Relaxed structures from a DFT study of these cases:
- tetraisopropoxohafnium adsorbed on a full inhibitor layer of aniline (bound by aniline → C6H6N* + ½ H2; 2.0 per nm²) on bare W(110)
- the reaction [C6H5N]H* + Hf(OiPr)4 → [C6H5N]Hf(OiPr)3* + iPrOH (Hf(OiPr)4 = tetraisopropoxohafnium) at a full inhibitor layer of aniline (bound by aniline → C6H6N* + ½ H2; 2.0 per nm²) on bare W(110)
- the reaction Hf(OiPr)4 → C12H27HfO4* + H* (by C-H scission; Hf(OiPr)4 = tetraisopropoxohafnium) at a full inhibitor layer of aniline (bound by aniline → C6H6N* + ½ H2; 2.0 per nm²) on bare W(110)
- tetraisopropoxohafnium adsorbed on a full inhibitor layer of aniline (bound by aniline → C6H6N* + ½ H2; 2.0 per nm²), less one molecule per cell, on bare W(110)
- the reaction Hf(OiPr)4 → Hf(OiPr)3* + OiPr* (Hf(OiPr)4 = tetraisopropoxohafnium) at a full inhibitor layer of aniline (bound by aniline → C6H6N* + ½ H2; 2.0 per nm²), less one molecule per cell, on bare W(110)

They can include metastable forms and reference structures, such as a clean host or a free molecule. Learned potentials proposed many of the starting structures, and made any amorphous part.

A slab (C30H46HfN3O4W84), relaxed in r2SCAN+rVV10 with the first 42 atoms held:
168
Lattice="12.9382 0 0 -5.9863 11.47 0 0 0 30" pbc="T T F"
W 3.862 0.273 6
W 11.586 0.819 6
W 6.373 1.365 6
W 1.159 1.912 6
W 8.883 2.458 6
W 3.669 3.004 6
W -1.545 3.55 6
W 6.179 4.096 6
W 0.965 4.643 6
W 8.69 5.189 6
W 3.476 5.735 6
W -1.738 6.281 6
W 5.986 6.827 6
W 0.772 7.374 6
W 8.497 7.92 6
W 3.283 8.466 6
W -1.931 9.012 6
W 5.793 9.558 6
W 0.579 10.104 6
W -4.635 10.651 6
W 3.09 11.197 6
W 0 0 8.235
W 7.724 0.546 8.235
W 2.51 1.092 8.235
W 10.235 1.639 8.235
W 5.021 2.185 8.235
W -0.193 2.731 8.235
W 7.531 3.277 8.235
W 2.317 3.823 8.235
W 10.042 4.37 8.235
W 4.828 4.916 8.235
W -0.386 5.462 8.235
W 7.338 6.008 8.235
W 2.124 6.554 8.235
W -3.09 7.101 8.235
W 4.635 7.647 8.235
W -0.579 8.193 8.235
W 7.145 8.739 8.235
W 1.931 9.285 8.235
W -3.283 9.832 8.235
W 4.441 10.378 8.235
W -0.772 10.924 8.235
W 8.688 5.206 10.449
W -1.706 6.269 10.447
W 8.484 7.946 10.437
W 3.865 0.273 10.5
W 11.583 0.83 10.479
W 6.377 1.349 10.478
W 1.173 1.906 10.475
W 8.854 2.456 10.478
W 3.689 3.014 10.471
W -1.567 3.545 10.475
W 6.179 4.07 10.468
W 0.955 4.634 10.473
W 3.469 5.728 10.456
W 5.972 6.822 10.46
W 0.773 7.368 10.464
W 3.282 8.476 10.476
W -1.947 9 10.476
W 5.788 9.589 10.474
W 0.581 10.112 10.485
W -4.64 10.655 10.458
W 3.095 11.219 10.497
W 2.522 1.083 12.603
W 7.498 3.262 12.592
W 7.366 5.959 12.611
W -3.09 7.008 12.575
W 4.709 7.68 12.627
W 7.157 8.723 12.582
W 1.967 9.285 12.59
W -0.794 10.906 12.601
W 10.155 1.649 12.719
W -0.175 2.733 12.722
W 2.31 3.821 12.723
W 10.092 4.366 12.7
W 4.868 4.958 12.68
W -0.403 5.458 12.652
W 2.175 6.531 12.689
W -0.515 8.172 12.661
W 4.466 10.368 12.683
W 6.949 11.462 12.729
W 7.668 0.526 12.849
W 4.991 2.198 12.777
W -3.301 9.851 12.79
N 10.088 3.134 14.446
N -0.599 6.911 14.396
C 8.601 7.14 14.455
C 4.128 6.319 14.571
C -1.895 7.46 14.59
C 8.435 8.619 14.577
C 11.091 2.17 14.687
C -3.02 6.562 14.702
C 10.565 0.811 14.806
C 0.448 1.371 14.783
C 4.115 3.844 14.78
C 1.979 5.16 14.819
C 2.679 6.422 14.834
H 7.749 6.522 14.797
C 5.549 11.189 14.765
C -0.01 0.024 14.939
O 7.288 0.095 14.95
C -0.439 2.534 14.867
N 4.774 2.596 14.939
C 2.652 3.87 14.878
C 4.852 5.074 14.859
H 4.697 7.232 14.854
C -2.061 8.882 14.864
H 1.021 9.547 14.856
H 9.262 3.024 15.035
H 7.474 8.934 15.007
C -3.363 9.43 14.994
H 1.481 1.522 15.085
H 0.089 7.156 15.104
H 0.968 5.151 15.21
H -2.887 5.591 15.157
H 5.253 10.218 15.16
H 4.078 1.93 15.268
H 5.833 5.066 15.308
H -1.228 9.42 15.284
H 3.375 9.653 15.289
H 9.668 0.692 15.401
H -5.345 10.785 15.422
H 2.203 3.127 15.531
H 2.336 7.206 15.502
H -0.194 3.343 15.551
H -3.496 10.319 15.598
C 1.343 10.285 15.629
Hf 6.75 1.924 15.953
O 7.47 3.767 15.991
C 2.718 9.888 16.127
H 7.604 5.747 16.426
H -0.617 10.673 16.495
H 9.86 4.432 16.718
H 2.626 8.986 16.738
H 3.144 10.676 16.744
C 0.347 10.244 16.774
C 7.725 4.786 16.944
H 3.505 1.16 16.957
H 0.188 9.207 17.087
O 8.202 1.37 17.189
O 5.466 1.611 17.402
H 3.714 3.619 17.416
C 9.151 4.738 17.487
H 0.715 10.809 17.626
H 10.664 2.171 17.653
H 5.696 4.892 17.688
C 4.124 1.527 17.802
H 9.444 5.726 17.85
H 10.626 0.427 17.924
C 6.707 4.755 18.073
C 3.597 2.892 18.22
C 10.308 1.392 18.33
H 9.235 4.035 18.314
C 8.791 1.442 18.459
H 2.538 2.833 18.483
H 6.744 3.795 18.595
H -1.635 11.005 18.631
H 6.916 5.551 18.792
C 3.991 0.518 18.935
H 8.516 2.398 18.93
H 2.567 10.825 19.018
H 4.152 3.249 19.09
H 2.949 0.424 19.248
H 10.787 1.527 19.303
C 8.273 0.346 19.384
H 7.186 0.399 19.461
H 4.582 0.851 19.791
H 8.695 0.47 20.385

A slab (C30H46HfN3O4W84), relaxed in r2SCAN+rVV10 with the first 42 atoms held:
168
Lattice="12.9382 0 0 -5.9863 11.47 0 0 0 30" pbc="T T F"
W 3.862 0.273 6
W 11.586 0.819 6
W 6.373 1.365 6
W 1.159 1.912 6
W 8.883 2.458 6
W 3.669 3.004 6
W -1.545 3.55 6
W 6.179 4.096 6
W 0.965 4.643 6
W 8.69 5.189 6
W 3.476 5.735 6
W -1.738 6.281 6
W 5.986 6.827 6
W 0.772 7.374 6
W 8.497 7.92 6
W 3.283 8.466 6
W -1.931 9.012 6
W 5.793 9.558 6
W 0.579 10.104 6
W -4.635 10.651 6
W 3.09 11.197 6
W 0 0 8.235
W 7.724 0.546 8.235
W 2.51 1.092 8.235
W 10.235 1.639 8.235
W 5.021 2.185 8.235
W -0.193 2.731 8.235
W 7.531 3.277 8.235
W 2.317 3.823 8.235
W 10.042 4.37 8.235
W 4.828 4.916 8.235
W -0.386 5.462 8.235
W 7.338 6.008 8.235
W 2.124 6.554 8.235
W -3.09 7.101 8.235
W 4.635 7.647 8.235
W -0.579 8.193 8.235
W 7.145 8.739 8.235
W 1.931 9.285 8.235
W -3.283 9.832 8.235
W 4.441 10.378 8.235
W -0.772 10.924 8.235
W 8.689 5.207 10.448
W -1.705 6.27 10.448
W 8.484 7.946 10.438
W 3.864 0.273 10.501
W 11.582 0.831 10.479
W 6.378 1.349 10.48
W 1.172 1.905 10.476
W 8.854 2.457 10.476
W 3.689 3.013 10.471
W -1.566 3.545 10.475
W 6.18 4.07 10.466
W 0.956 4.634 10.474
W 3.468 5.727 10.456
W 5.972 6.823 10.459
W 0.772 7.367 10.465
W 3.281 8.475 10.475
W -1.947 9 10.479
W 5.788 9.59 10.473
W 0.579 10.11 10.485
W -4.641 10.655 10.459
W 3.095 11.22 10.495
W 2.522 1.08 12.604
W 7.498 3.265 12.589
W 7.367 5.961 12.609
W -3.088 7.009 12.58
W 4.708 7.679 12.625
W 7.153 8.724 12.58
W 1.969 9.285 12.587
W -0.793 10.904 12.605
W 10.151 1.65 12.717
W -0.175 2.733 12.723
W 2.312 3.818 12.726
W 10.096 4.369 12.695
W 4.869 4.958 12.675
W -0.401 5.46 12.656
W 2.175 6.529 12.691
W -0.512 8.172 12.663
W 4.465 10.367 12.68
W 6.946 11.464 12.732
W 7.664 0.525 12.84
W 4.993 2.199 12.771
W -3.301 9.85 12.792
N 10.078 3.142 14.439
N -0.599 6.916 14.401
C 8.6 7.13 14.455
C 4.138 6.317 14.57
C -1.897 7.465 14.596
C 8.43 8.608 14.568
C 11.075 2.177 14.691
C -3.019 6.561 14.71
C 10.548 0.82 14.807
C 0.43 1.372 14.787
C 4.134 3.841 14.783
C 1.992 5.152 14.825
C 2.689 6.417 14.835
H 7.746 6.513 14.795
C 5.528 11.193 14.764
C 12.91 0.024 14.941
C -0.454 2.537 14.868
N 4.797 2.594 14.939
C 2.669 3.865 14.882
C 4.866 5.073 14.855
H 4.706 7.231 14.851
C -2.07 8.886 14.88
H 0.923 9.58 14.908
O 7.247 0.116 14.968
H 9.248 3.046 15.025
H 7.459 8.924 14.978
C -3.378 9.422 15
H 1.461 1.524 15.092
H 0.088 7.16 15.111
H 0.981 5.142 15.217
H -2.883 5.589 15.166
H 3.285 9.619 15.221
H 5.226 10.222 15.156
H 4.1 1.924 15.253
H 5.853 5.07 15.29
H -1.247 9.426 15.32
H 9.642 0.699 15.388
H -5.368 10.786 15.433
H 2.22 3.117 15.532
H 2.346 7.199 15.505
H -0.206 3.346 15.55
H -3.528 10.308 15.6
C 1.292 10.311 15.661
O 7.504 3.757 15.921
Hf 6.754 1.925 16.006
C 2.68 9.88 16.092
H 3.226 0.643 16.435
H 7.751 5.715 16.43
H -0.637 10.717 16.591
H 2.598 8.988 16.719
H 3.176 10.654 16.67
H 9.918 4.42 16.764
C 0.337 10.299 16.845
C 7.773 4.735 16.922
H 0.191 9.268 17.178
O 8.181 1.407 17.273
H 3.804 2.93 17.337
O 5.442 1.695 17.449
C 3.181 0.88 17.503
C 9.153 4.544 17.531
H 10.678 0.536 17.611
H 5.705 4.88 17.564
H 2.147 1.137 17.748
H 0.723 10.875 17.684
C 4.135 2.016 17.856
C 6.697 4.733 17.999
H 9.416 5.41 18.144
H -2.532 11.445 18.052
H 9.163 3.655 18.155
H 10.535 2.09 18.43
C 8.718 0.904 18.468
C 10.237 1.041 18.473
H 6.702 3.782 18.532
H 2.504 11.296 18.528
H 6.88 5.536 18.718
H 10.653 0.6 19.382
C 4.114 2.286 19.354
H 6.99 1.493 19.611
H 4.789 3.103 19.608
C 8.076 1.551 19.69
H 3.108 2.555 19.684
H 8.361 2.601 19.781
H 4.431 1.394 19.899
H 8.392 1.036 20.6

A slab (C30H46HfN3O4W84), relaxed in r2SCAN+rVV10 with the first 42 atoms held:
168
Lattice="12.9382 0 0 -5.9863 11.47 0 0 0 30" pbc="T T F"
W 3.862 0.273 6
W 11.586 0.819 6
W 6.373 1.365 6
W 1.159 1.912 6
W 8.883 2.458 6
W 3.669 3.004 6
W -1.545 3.55 6
W 6.179 4.096 6
W 0.965 4.643 6
W 8.69 5.189 6
W 3.476 5.735 6
W -1.738 6.281 6
W 5.986 6.827 6
W 0.772 7.374 6
W 8.497 7.92 6
W 3.283 8.466 6
W -1.931 9.012 6
W 5.793 9.558 6
W 0.579 10.104 6
W -4.635 10.651 6
W 3.09 11.197 6
W 0 0 8.235
W 7.724 0.546 8.235
W 2.51 1.092 8.235
W 10.235 1.639 8.235
W 5.021 2.185 8.235
W -0.193 2.731 8.235
W 7.531 3.277 8.235
W 2.317 3.823 8.235
W 10.042 4.37 8.235
W 4.828 4.916 8.235
W -0.386 5.462 8.235
W 7.338 6.008 8.235
W 2.124 6.554 8.235
W -3.09 7.101 8.235
W 4.635 7.647 8.235
W -0.579 8.193 8.235
W 7.145 8.739 8.235
W 1.931 9.285 8.235
W -3.283 9.832 8.235
W 4.441 10.378 8.235
W -0.772 10.924 8.235
W 0.939 4.637 10.45
W 8.484 7.944 10.446
W 3.848 0.263 10.493
W 11.588 0.828 10.482
W 6.38 1.338 10.456
W 1.171 1.908 10.496
W 8.854 2.445 10.464
W 3.686 3.009 10.494
W -1.569 3.544 10.471
W 6.181 4.078 10.462
W 8.69 5.21 10.456
W 3.476 5.728 10.468
W -1.714 6.275 10.452
W 5.972 6.815 10.477
W 0.773 7.384 10.453
W 3.309 8.485 10.458
W -1.951 8.991 10.482
W 5.798 9.585 10.49
W 0.585 10.114 10.472
W -4.633 10.665 10.473
W 3.103 11.208 10.501
W 7.494 3.257 12.527
W -0.429 5.457 12.634
W 7.37 5.97 12.647
W 2.145 6.601 12.58
W -3.1 7.005 12.616
W 4.671 7.648 12.632
W 7.157 8.718 12.588
W 2.002 9.283 12.624
W -0.749 10.871 12.569
W 0.034 0.014 12.736
W 2.55 1.071 12.704
W 10.168 1.639 12.689
W 5.015 2.153 12.66
W -0.182 2.765 12.737
W 2.228 3.929 12.701
W 10.08 4.365 12.695
W -0.487 8.163 12.686
W 4.475 10.367 12.74
W 4.946 4.887 12.788
W -3.278 9.859 12.792
W 7.668 0.483 12.868
N 3.725 1.893 14.381
N 10.041 3.081 14.414
N -0.549 6.874 14.401
C 2.554 5.468 14.542
C 3.927 6.109 14.514
C 8.659 7.139 14.533
C 3.719 3.311 14.615
C -1.831 7.446 14.61
C -4.412 8.626 14.584
C 11.068 2.143 14.654
C 5.607 11.172 14.72
C 10.579 0.763 14.754
C 2.463 4.015 14.816
C -2.962 6.562 14.759
H 3.953 7.17 14.818
C 0.036 0.064 14.946
C 0.435 1.436 14.868
C -0.494 2.548 14.892
H 9.206 2.857 14.938
H 7.812 6.541 14.913
C -1.962 8.884 14.853
O 7.527 0.293 15.004
H 6.042 1.621 15.03
C 4.965 3.945 14.969
C 5.051 5.342 15.015
H 0.154 7.239 15.047
H 7.557 8.972 14.976
C -3.271 9.445 14.986
H 1.786 6.038 15.069
H 5.324 10.193 15.109
H 4.028 1.329 15.17
H 1.449 1.637 15.192
H -2.82 5.582 15.202
H 5.789 3.358 15.326
H -1.116 9.384 15.309
H 9.71 0.636 15.396
H -5.284 10.841 15.436
H -0.298 3.41 15.523
H 5.902 5.833 15.462
H 1.758 3.657 15.56
H -3.404 10.318 15.614
H 7.678 3.096 15.745
C 6.69 1.167 15.78
Hf 2.369 9.875 15.765
H 5.713 7.839 16.123
O 3.905 8.752 16.197
H -0.799 11.148 16.193
C 7.493 2.275 16.449
O 0.915 8.707 16.379
C 5.787 0.411 16.739
H 8.446 1.905 16.816
C 5.008 8.217 16.884
H 0.084 6.163 16.976
H 5.972 10.152 17.147
H 5.107 1.116 17.228
H 4.053 6.291 17.192
H 1.829 6.363 17.241
H 6.947 2.706 17.291
O 2.642 10.887 17.416
H -1.484 8.085 17.453
H 0.358 11.353 17.512
C 0.84 6.625 17.618
C 0.663 8.134 17.665
C 5.736 9.257 17.722
H 10.24 1.473 17.767
C 4.56 7.062 17.77
C -0.736 8.501 18.133
H 6.669 8.834 18.104
H -0.873 9.581 18.174
H 5.417 6.609 18.273
H 1.396 8.546 18.369
H 3.871 7.438 18.532
C 8.753 0.135 18.614
H 0.735 6.204 18.62
H 5.12 9.547 18.573
H 7.947 0.884 18.656
C 10.082 0.882 18.67
H 10.916 0.186 18.758
H -0.917 8.094 19.131
H 10.102 1.555 19.53
H 3.317 9.875 19.792
H 1.585 10.241 19.806
C 2.583 10.684 19.812
H 2.705 11.239 20.745

A slab (C30H46HfN3O4W84), relaxed in r2SCAN+rVV10 with the first 42 atoms held:
168
Lattice="12.9382 0 0 -5.9863 11.47 0 0 0 30" pbc="T T F"
W 3.862 0.273 6
W 11.586 0.819 6
W 6.373 1.365 6
W 1.159 1.912 6
W 8.883 2.458 6
W 3.669 3.004 6
W -1.545 3.55 6
W 6.179 4.096 6
W 0.965 4.643 6
W 8.69 5.189 6
W 3.476 5.735 6
W -1.738 6.281 6
W 5.986 6.827 6
W 0.772 7.374 6
W 8.497 7.92 6
W 3.283 8.466 6
W -1.931 9.012 6
W 5.793 9.558 6
W 0.579 10.104 6
W -4.635 10.651 6
W 3.09 11.197 6
W 0 0 8.235
W 7.724 0.546 8.235
W 2.51 1.092 8.235
W 10.235 1.639 8.235
W 5.021 2.185 8.235
W -0.193 2.731 8.235
W 7.531 3.277 8.235
W 2.317 3.823 8.235
W 10.042 4.37 8.235
W 4.828 4.916 8.235
W -0.386 5.462 8.235
W 7.338 6.008 8.235
W 2.124 6.554 8.235
W -3.09 7.101 8.235
W 4.635 7.647 8.235
W -0.579 8.193 8.235
W 7.145 8.739 8.235
W 1.931 9.285 8.235
W -3.283 9.832 8.235
W 4.441 10.378 8.235
W -0.772 10.924 8.235
W 6.371 1.356 10.445
W 8.867 2.454 10.449
W 6.173 4.094 10.417
W 0.944 4.633 10.446
W 8.695 5.21 10.439
W -1.71 6.269 10.442
W 8.48 7.945 10.441
W 3.853 0.258 10.492
W 11.592 0.821 10.47
W 1.173 1.901 10.49
W 3.68 3.009 10.49
W -1.562 3.542 10.47
W 3.463 5.736 10.481
W 5.96 6.816 10.472
W 0.785 7.404 10.476
W 3.302 8.489 10.496
W -1.952 8.997 10.48
W 5.785 9.573 10.499
W 0.595 10.109 10.505
W -4.635 10.658 10.476
W 3.092 11.185 10.524
W 7.52 3.309 12.503
W -0.423 5.445 12.63
W 7.375 5.963 12.626
W 2.132 6.607 12.582
W -3.101 6.985 12.589
W 7.142 8.708 12.585
W -0.757 10.878 12.576
W 0.044 0.004 12.717
W 2.54 1.04 12.712
W 10.217 1.623 12.659
W 4.947 2.177 12.653
W -0.164 2.761 12.729
W 2.255 3.902 12.685
W 10.087 4.35 12.707
W 4.986 4.906 12.746
W 4.672 7.641 12.71
W -0.545 8.144 12.664
W 7.621 0.628 12.808
W -3.272 9.838 12.804
W 4.474 10.366 12.753
W 1.951 9.32 12.854
H 7.603 2.143 13.89
N 3.74 1.736 14.418
N 10.045 3.01 14.407
N -0.574 6.839 14.395
C 2.713 5.356 14.508
C 4.101 5.924 14.512
C 8.615 7.067 14.473
C 11.09 2.092 14.635
C 3.798 3.139 14.643
C -1.881 7.357 14.612
C 8.467 8.553 14.552
C 10.636 0.69 14.715
C -3.008 6.458 14.703
C 5.698 11.14 14.749
C 2.578 3.914 14.798
H 7.762 6.468 14.84
H 4.261 6.996 14.78
H -0.245 10.413 14.763
C 0.108 0.072 14.95
C 0.475 1.447 14.867
C -0.485 2.528 14.891
H 9.191 2.767 14.902
C 5.092 3.723 14.897
C -2.052 8.763 14.918
H 7.484 8.881 14.93
O 1.57 9.506 14.915
C 7.206 0.4 15.024
C 5.216 5.129 14.98
H 1.967 5.966 15.026
C -3.341 9.349 15.006
H 4.181 1.162 15.133
H 0.119 7.131 15.085
H 1.486 1.667 15.185
H 5.92 3.092 15.204
H 10.045 5.479 15.159
H 5.486 10.17 15.196
H 9.767 0.512 15.332
H 6.451 1.133 15.33
H 6.068 5.595 15.444
H -1.245 9.251 15.43
C 0.678 10.523 15.379
H -5.188 10.854 15.406
H -0.314 3.394 15.522
H 1.837 3.589 15.52
H 8.083 0.608 15.649
H -3.469 10.218 15.64
Hf 3.389 8.844 15.848
H 0.645 5.372 16.583
O 5.092 8.195 16.62
O 2.236 7.5 16.67
C 0.295 10.298 16.835
H 0.039 9.253 17.031
O 3.397 10.403 17.012
H 7.786 8.722 17.062
H -0.569 10.923 17.082
H 11.455 0.657 17.243
H 7.076 6.352 17.158
H 2.975 5.744 17.419
H 1.12 10.571 17.484
H 9.938 1.512 17.559
C 0.83 5.788 17.575
C 2.186 6.479 17.644
H 6.71 10.02 17.608
H 0.035 6.506 17.797
C 5.869 8.031 17.786
C 7.042 9 17.811
H 5.509 5.898 17.86
C 6.346 6.595 17.935
C 10.639 0.773 17.957
C 3.941 10.923 18.214
H 0.773 4.974 18.301
H 4.677 10.208 18.601
H 5.234 8.255 18.657
H 7.528 8.983 18.79
H 11.05 1.16 18.892
H 6.831 6.456 18.903
H 8.118 0.381 18.953
C 2.421 7.062 19.028
H 3.378 7.582 19.072
H 1.629 7.776 19.265
C 2.852 11.091 19.264
H 2.321 10.153 19.429
H 2.419 6.277 19.789
H 3.294 11.408 20.211

A slab (C30H46HfN3O4W84), relaxed in r2SCAN+rVV10 with the first 42 atoms held:
168
Lattice="12.9382 0 0 -5.9863 11.47 0 0 0 30" pbc="T T F"
W 3.862 0.273 6
W 11.586 0.819 6
W 6.373 1.365 6
W 1.159 1.912 6
W 8.883 2.458 6
W 3.669 3.004 6
W -1.545 3.55 6
W 6.179 4.096 6
W 0.965 4.643 6
W 8.69 5.189 6
W 3.476 5.735 6
W -1.738 6.281 6
W 5.986 6.827 6
W 0.772 7.374 6
W 8.497 7.92 6
W 3.283 8.466 6
W -1.931 9.012 6
W 5.793 9.558 6
W 0.579 10.104 6
W -4.635 10.651 6
W 3.09 11.197 6
W 0 0 8.235
W 7.724 0.546 8.235
W 2.51 1.092 8.235
W 10.235 1.639 8.235
W 5.021 2.185 8.235
W -0.193 2.731 8.235
W 7.531 3.277 8.235
W 2.317 3.823 8.235
W 10.042 4.37 8.235
W 4.828 4.916 8.235
W -0.386 5.462 8.235
W 7.338 6.008 8.235
W 2.124 6.554 8.235
W -3.09 7.101 8.235
W 4.635 7.647 8.235
W -0.579 8.193 8.235
W 7.145 8.739 8.235
W 1.931 9.285 8.235
W -3.283 9.832 8.235
W 4.441 10.378 8.235
W -0.772 10.924 8.235
W 6.368 1.348 10.435
W 8.868 2.455 10.446
W 6.183 4.086 10.437
W 0.942 4.632 10.446
W 8.698 5.214 10.439
W -1.712 6.269 10.442
W 8.478 7.946 10.441
W 3.85 0.26 10.491
W 11.591 0.822 10.474
W 1.174 1.903 10.491
W 3.679 3.013 10.485
W -1.564 3.54 10.471
W 3.468 5.732 10.481
W 5.961 6.815 10.477
W 0.784 7.403 10.474
W 3.303 8.489 10.497
W -1.953 8.997 10.477
W 5.785 9.573 10.501
W 0.593 10.104 10.499
W -4.634 10.66 10.478
W 3.096 11.182 10.517
W 7.524 3.306 12.499
W 4.959 2.168 12.647
W -0.427 5.441 12.628
W 7.37 5.968 12.63
W 2.124 6.607 12.576
W -3.105 6.989 12.589
W 7.145 8.708 12.59
W -0.764 10.858 12.574
W 0.047 0.005 12.714
W 2.55 1.054 12.718
W 10.187 1.635 12.677
W -0.171 2.761 12.728
W 2.259 3.901 12.682
W 10.071 4.349 12.713
W 4.671 7.647 12.713
W -0.549 8.141 12.664
W 7.651 0.576 12.771
W 4.974 4.912 12.767
W 1.94 9.315 12.849
W -3.275 9.838 12.804
W 4.475 10.373 12.752
H 6.713 2.057 13.59
N 3.771 1.772 14.428
N 10.03 3.007 14.424
N -0.57 6.84 14.393
C 2.69 5.374 14.5
C 4.077 5.951 14.502
C 8.619 7.081 14.481
C 11.091 2.097 14.639
C -1.873 7.368 14.607
C -4.459 8.569 14.561
C 10.655 0.688 14.72
C 3.812 3.176 14.659
C -3.003 6.473 14.705
H 4.224 7.03 14.749
C 5.722 11.143 14.749
C 2.573 3.929 14.792
H -0.21 10.51 14.768
C 0.127 0.089 14.946
C 0.481 1.466 14.867
C -0.485 2.542 14.893
H 9.188 2.755 14.935
H 7.767 6.485 14.857
C -2.032 8.779 14.909
O 1.569 9.527 14.916
C 7.321 0.439 15.014
C 5.077 3.786 14.978
C 5.187 5.184 15.027
H 1.939 5.973 15.023
H 7.503 8.899 14.95
C -3.324 9.363 15.007
H 4.208 1.203 15.149
H 0.125 7.139 15.077
H 1.491 1.694 15.181
H 10.052 5.495 15.163
H 5.516 10.173 15.198
H 9.796 0.501 15.347
H 5.908 3.163 15.288
H 6.621 1.205 15.369
H -1.217 9.267 15.413
C 0.728 10.587 15.373
H -5.156 10.877 15.391
H -0.315 3.41 15.52
H 1.84 3.603 15.524
H 6.024 5.682 15.489
H 8.219 0.578 15.624
H -3.449 10.225 15.649
Hf 3.388 8.842 15.849
O 5.168 8.152 16.457
H 0.561 5.44 16.57
O 2.263 7.498 16.69
C 0.335 10.394 16.834
H 7.86 8.262 17.095
H 0.088 9.352 17.054
O 3.485 10.315 17.072
H -0.536 11.016 17.06
H 11.296 0.783 17.222
H 7.04 9.822 17.296
H 2.887 5.694 17.421
H 1.147 10.695 17.491
C 0.751 5.856 17.561
H 6.714 6.155 17.551
C 2.141 6.471 17.651
C 5.796 8.103 17.722
C 7.141 8.815 17.703
H 8.853 0.646 17.775
H -0.008 6.616 17.764
H 5.033 6.108 18.101
C 3.55 11.304 18.071
C 10.943 0.405 18.181
C 5.97 6.659 18.175
H 0.639 5.052 18.293
H 5.152 8.623 18.45
H 5.647 11.105 18.528
H 7.543 8.893 18.717
H 10.954 1.227 18.901
C 2.398 7.022 19.044
H 3.38 7.492 19.102
H 6.319 6.621 19.21
H 1.644 7.773 19.289
H 2.094 10.301 19.333
C 3.089 10.74 19.407
H 3.779 9.963 19.743
H 2.351 6.226 19.791
H 9.051 0.059 20.162
